Relaxed point defects in Ba2MgH6 (P-3m1)

Each is one defect in a periodic cell, named by the atoms that it adds and removes. Nearby atoms may have rearranged, and its site needn't be the most stable one. Unless it was free, the lattice is the bulk crystal's, which may come from another functional.

One interstitial Mg atom (Ba12H36Mg7, charge +2), loosely relaxed in r2SCAN:
55
Lattice="-8.5404 -4.9308 0 0 -9.8616 0 -5.6936 0 9.0352" pbc="T T T"
Mg -5.694 -9.859 0.003
Mg -2.848 -4.932 0.004
H -7.158 -10.727 1.014
H -4.224 -10.697 1.028
H -5.717 -8.173 1.024
H -4.326 -5.77 0.998
H -1.396 -5.8 1.011
H -2.832 -3.243 1.009
H -8.544 -13.286 1.061
H -7.226 -5.685 1.08
H -1.305 -0.769 1.06
Ba -8.545 -8.316 1.167
Ba -2.934 -8.181 1.172
Ba -5.624 -3.237 1.165
Mg -8.541 -4.93 2.259
H -9.856 -14.037 3.439
Ba -8.536 -11.406 3.358
Ba -5.606 -6.612 3.356
Ba -2.918 -1.692 3.36
H -5.71 -11.546 3.51
H -9.925 -8.994 3.505
H -7.145 -8.991 3.508
H -4.217 -9.022 3.521
H -2.824 -6.616 3.494
H -8.538 -6.435 3.457
H -7.237 -4.161 3.459
H -4.318 -4.095 3.491
Mg -5.694 -9.858 4.517
Mg -2.848 -4.931 4.517
Mg -8.545 -4.935 4.99
H -11.393 -8.189 5.543
H -4.308 -5.779 5.529
H -9.939 -10.702 5.55
H -7.14 -10.698 5.573
H -5.695 -8.206 5.59
H -10.061 -5.818 5.569
H -7.027 -5.801 5.583
H -8.557 -3.187 5.582
H -4.262 -0.832 5.59
Ba -11.456 -13.112 5.739
Ba -8.556 -8.289 5.741
Ba -5.642 -3.259 5.735
Ba -8.592 -11.529 7.816
Ba -11.325 -6.61 7.809
Ba -5.678 -6.503 7.808
H -12.713 -13.904 7.987
H -11.382 -11.533 8.013
H -12.838 -9.02 8.006
H -9.927 -9.01 8.027
H -7.21 -8.989 7.972
H -8.542 -6.585 7.967
H -9.974 -4.097 7.966
H -7.095 -4.093 7.983
H -5.679 -1.743 7.974
Mg -5.69 -9.855 8.562

One H vacancy (Ba12H35Mg6, charge -1), loosely relaxed in r2SCAN:
53
Lattice="-8.5404 -4.9308 0 0 -9.8616 0 -5.6936 0 9.0352" pbc="T T T"
Mg -5.685 -9.864 0.019
Mg -8.532 -4.931 0.006
Mg -2.768 -4.981 0.126
H -8.541 -13.117 1.019
H -7.147 -10.712 1.012
H -4.252 -10.733 1.031
H -5.699 -8.179 1.026
H -4.367 -5.799 1.014
H -7.069 -5.74 1.026
H -2.856 -3.2 1.027
H -1.456 -0.846 1.007
Ba -8.576 -8.246 1.188
Ba -2.833 -8.19 1.19
Ba -5.684 -3.3 1.192
Ba -8.558 -11.479 3.244
Ba -5.681 -6.572 3.294
Ba -2.84 -1.635 3.289
H -10 -13.967 3.498
H -5.686 -11.533 3.489
H -9.918 -8.979 3.546
H -7.135 -9.01 3.485
H -4.238 -9.014 3.503
H -8.538 -6.596 3.496
H -2.852 -6.621 3.523
H -7.083 -4.074 3.511
H -4.296 -4.077 3.481
Mg -5.699 -9.86 4.507
Mg -8.545 -4.926 4.523
Mg -2.845 -4.929 4.494
H -9.94 -10.696 5.549
H -7.141 -10.707 5.526
H -11.403 -8.187 5.539
H -5.702 -8.188 5.526
H -10.009 -5.782 5.522
H -7.094 -5.766 5.539
H -4.316 -5.769 5.501
H -8.563 -3.26 5.542
H -4.244 -0.833 5.537
Ba -11.41 -13.135 5.716
Ba -8.543 -8.228 5.736
Ba -5.709 -3.294 5.732
Ba -8.531 -11.528 7.834
Ba -11.355 -6.563 7.84
Ba -5.693 -6.55 7.876
H -12.771 -13.935 8.014
H -11.384 -11.537 8.012
H -12.811 -9.017 8.001
H -9.926 -9.028 8.034
H -7.136 -9.034 7.999
H -8.589 -6.639 8.001
H -9.957 -4.107 8.045
H -7.065 -4.027 8.02
H -5.671 -1.662 8.005

One Ba vacancy (Ba11H36Mg6, charge -2), loosely relaxed in r2SCAN:
53
Lattice="-8.5404 -4.9308 0 0 -9.8616 0 -5.6936 0 9.0352" pbc="T T T"
H -8.546 -13.172 0.93
H -7.109 -10.677 0.915
H -1.444 -5.753 0.931
H -4.239 -10.705 1.02
H -5.706 -8.18 1.017
H -7.077 -5.765 1.021
H -4.308 -5.798 0.998
H -2.851 -3.253 1.015
H -1.467 -0.856 0.997
Ba -8.56 -8.411 1.307
Ba -2.697 -8.135 1.307
Ba -5.862 -3.191 1.313
Ba -5.685 -6.567 3.336
Ba -2.836 -1.642 3.312
H -10.078 -14.107 3.507
H -5.508 -11.542 3.511
H -4.225 -9.015 3.495
H -10.014 -8.864 3.522
H -7.055 -8.86 3.503
H -8.532 -6.612 3.482
H -3.02 -6.604 3.508
H -6.989 -4.233 3.52
H -4.305 -4.082 3.48
Mg -5.723 -9.878 4.47
Mg -8.537 -4.9 4.475
Mg -2.822 -4.946 4.473
H -11.422 -8.181 5.548
H -5.66 -8.183 5.546
H -9.991 -5.81 5.535
H -4.33 -5.75 5.542
H -7.064 -10.662 5.62
H -7.098 -5.81 5.552
H -8.547 -3.363 5.646
H -4.221 -0.819 5.552
Ba -11.336 -13.115 5.663
H -10.037 -10.641 5.656
Ba -8.547 -8.292 5.663
Ba -5.762 -3.258 5.663
Ba -8.531 -11.505 7.823
Ba -11.376 -6.569 7.824
Ba -5.686 -6.572 7.814
H -12.765 -13.962 7.998
H -11.36 -11.536 8.002
H -12.818 -8.999 7.978
H -7.151 -9.042 7.988
H -8.566 -6.6 7.975
H -10.029 -4.078 8.025
H -7.097 -4.065 8.007
H -5.679 -1.713 8.029
H -9.89 -8.987 8.051
Mg -11.354 -9.841 9.012
Mg -8.574 -4.915 9.01
Mg -5.693 -0.038 9.014
